Relaxed structures from a DFT study of an adatom of Au on free-standing monolayer SnS (puckered)

They can include metastable forms and reference structures, such as a clean host or a free molecule. Learned potentials proposed many of the starting structures, and made any amorphous part.

A slab (AuS50Sn50, charge -1), relaxed in r2SCAN+rVV10:
101
Lattice="19.7938 0 0 0 21.7673 0 0 0 19" pbc="T T F"
Sn 0 21.665 6.922
Sn 0 4.343 7.037
Sn 15.833 8.72 7.05
Sn 7.918 13.055 7.037
Sn 11.876 13.055 7.037
Sn 3.954 4.352 7.055
Sn 7.916 4.35 7.064
Sn 11.878 4.35 7.064
Sn 15.839 4.352 7.055
Sn 0 8.725 7.054
Sn 3.96 8.72 7.05
Sn 7.915 8.731 7.051
Sn 11.879 8.731 7.051
Sn 0 13.094 7.068
Sn 3.949 13.094 7.062
Sn 15.845 13.094 7.062
Sn 3.959 17.408 7.125
Sn 7.92 17.393 7.056
Sn 11.874 17.393 7.056
Sn 15.835 17.408 7.124
Sn 0 17.484 7.087
Sn 3.907 21.71 7.072
Sn 7.889 21.748 7.092
Sn 11.905 21.748 7.092
Sn 15.887 21.71 7.071
S 9.897 11.287 7.45
S 1.982 2.63 7.469
S 5.94 2.629 7.49
S 9.897 2.614 7.488
S 13.854 2.629 7.489
S 17.812 2.63 7.469
S 1.978 6.992 7.476
S 5.935 6.983 7.479
S 9.897 7.003 7.476
S 13.859 6.983 7.479
S 17.816 6.992 7.475
S 1.98 11.346 7.481
S 5.918 11.345 7.473
S 13.876 11.346 7.473
S 17.814 11.346 7.481
S 5.975 15.635 7.459
S 13.819 15.635 7.459
S 1.959 15.694 7.514
S 9.897 15.667 7.479
S 17.835 15.694 7.513
S 1.95 19.993 7.472
S 5.914 20.008 7.526
S 9.897 20.039 7.501
S 13.879 20.008 7.526
S 17.844 19.993 7.472
S 0 0.417 9.454
S 3.941 0.448 9.598
S 7.91 0.446 9.61
S 11.884 0.446 9.61
S 15.853 0.448 9.598
S 0 4.815 9.562
S 3.953 4.806 9.582
S 7.922 4.818 9.585
S 11.871 4.819 9.585
S 15.841 4.806 9.582
S 0 9.171 9.579
S 3.957 9.166 9.574
S 7.906 9.171 9.574
S 11.888 9.171 9.574
S 15.837 9.166 9.573
S 0 13.495 9.593
S 3.955 13.53 9.59
S 7.93 13.465 9.555
S 11.863 13.465 9.555
S 15.839 13.53 9.589
S 7.929 17.835 9.585
S 11.864 17.835 9.585
S 0 17.884 9.623
S 4.032 17.705 9.651
S 15.762 17.706 9.651
Sn 1.951 2.145 9.998
Sn 17.842 2.145 9.998
Sn 5.917 2.172 10.016
Sn 9.897 2.172 10.016
Sn 13.877 2.173 10.015
Sn 1.976 6.537 10.001
Sn 5.932 6.544 10.003
Sn 13.862 6.544 10.003
Sn 17.818 6.537 10.001
Sn 9.897 6.557 10.003
Sn 1.979 10.905 10.006
Sn 5.938 10.907 10.002
Sn 9.897 10.924 9.986
Sn 13.856 10.907 10.001
Sn 17.815 10.905 10.006
Sn 9.897 15.179 10.005
Sn 1.974 15.254 10.037
Sn 5.924 15.284 10.002
Sn 13.871 15.284 10.002
Sn 17.82 15.254 10.037
Sn 5.906 19.505 10.046
Sn 13.888 19.506 10.046
Sn 9.897 19.572 10.021
Sn 1.887 19.644 10.179
Sn 17.907 19.644 10.179
Au 0 20.323 12.078

A slab (AuS50Sn50, charge -1), relaxed in rev-vdW-DF2:
101
Lattice="20.2639 0 0 0 21.2164 0 0 0 19" pbc="T T F"
Sn 16.263 17.016 6.849
Sn 20.212 17.015 6.848
Sn 4.03 16.995 6.95
Sn 4.028 0.041 6.975
Sn 12.183 0.041 6.975
Sn 8.106 0.053 6.966
Sn 4.034 4.285 6.983
Sn 8.105 4.29 6.991
Sn 12.178 4.286 6.983
Sn 16.22 4.267 6.993
Sn 20.255 4.267 6.993
Sn 4.047 8.532 6.982
Sn 8.105 8.522 6.965
Sn 12.164 8.532 6.982
Sn 16.217 8.547 6.997
Sn 20.258 8.547 6.997
Sn -0.001 12.803 7.025
Sn 4.043 12.772 6.955
Sn 8.105 12.757 6.958
Sn 12.168 12.772 6.955
Sn 16.212 12.803 7.025
Sn 8.105 17.017 6.955
Sn 12.181 16.995 6.95
Sn 16.284 21.162 6.987
Sn 20.192 21.162 6.987
S 18.237 15.231 7.176
S 6.063 2.486 7.347
S 10.149 2.486 7.347
S 6.087 6.72 7.343
S 10.124 6.72 7.343
S 2.04 10.966 7.341
S 6.086 10.967 7.335
S 10.126 10.967 7.335
S 14.171 10.966 7.341
S 2.034 15.2 7.323
S 6.081 15.221 7.328
S 10.13 15.222 7.328
S 14.177 15.201 7.323
S 2.02 19.441 7.33
S 14.191 19.441 7.33
S 18.238 19.361 7.334
S 6.08 19.476 7.328
S 10.131 19.476 7.328
S 2.023 2.491 7.352
S 14.188 2.491 7.352
S 18.237 2.475 7.372
S 2.016 6.741 7.356
S 14.196 6.741 7.356
S 18.237 6.745 7.366
S 18.237 10.992 7.372
S 0.007 17.242 9.43
S 16.204 17.243 9.431
S 4.032 0.344 9.543
S 12.179 0.345 9.544
S 8.106 0.378 9.533
S 4.05 4.621 9.546
S 12.161 4.622 9.546
S 4.062 8.849 9.54
S 8.106 8.849 9.528
S 12.149 8.849 9.54
S 4.069 13.09 9.518
S 8.106 13.099 9.52
S 12.142 13.09 9.518
S 4.059 17.343 9.514
S 8.106 17.346 9.517
S 12.152 17.343 9.514
S 0 0.337 9.557
S 16.211 0.337 9.557
S -0.001 4.615 9.556
S 8.106 4.595 9.553
S 16.213 4.615 9.556
S 0.001 8.877 9.56
S 16.21 8.877 9.56
S 0.044 13.075 9.591
S 16.167 13.075 9.59
Sn 1.988 2.131 9.915
Sn 14.223 2.131 9.915
Sn 18.237 2.096 9.937
Sn 6.063 2.16 9.908
Sn 10.148 2.161 9.908
Sn 2.023 6.414 9.921
Sn 6.075 6.415 9.91
Sn 10.136 6.415 9.91
Sn 14.188 6.414 9.921
Sn 18.238 6.405 9.927
Sn 6.075 10.645 9.902
Sn 10.136 10.645 9.902
Sn 2.014 10.694 9.915
Sn 14.197 10.694 9.915
Sn 18.238 10.682 9.936
Sn 2.016 14.892 9.906
Sn 6.078 14.888 9.893
Sn 10.133 14.888 9.893
Sn 14.194 14.892 9.906
Sn 18.237 15.042 9.926
Sn 1.999 19.094 9.887
Sn 6.075 19.139 9.89
Sn 10.136 19.139 9.89
Sn 14.212 19.094 9.887
Sn 18.238 18.845 10.193
Au 18.242 16.846 12.152
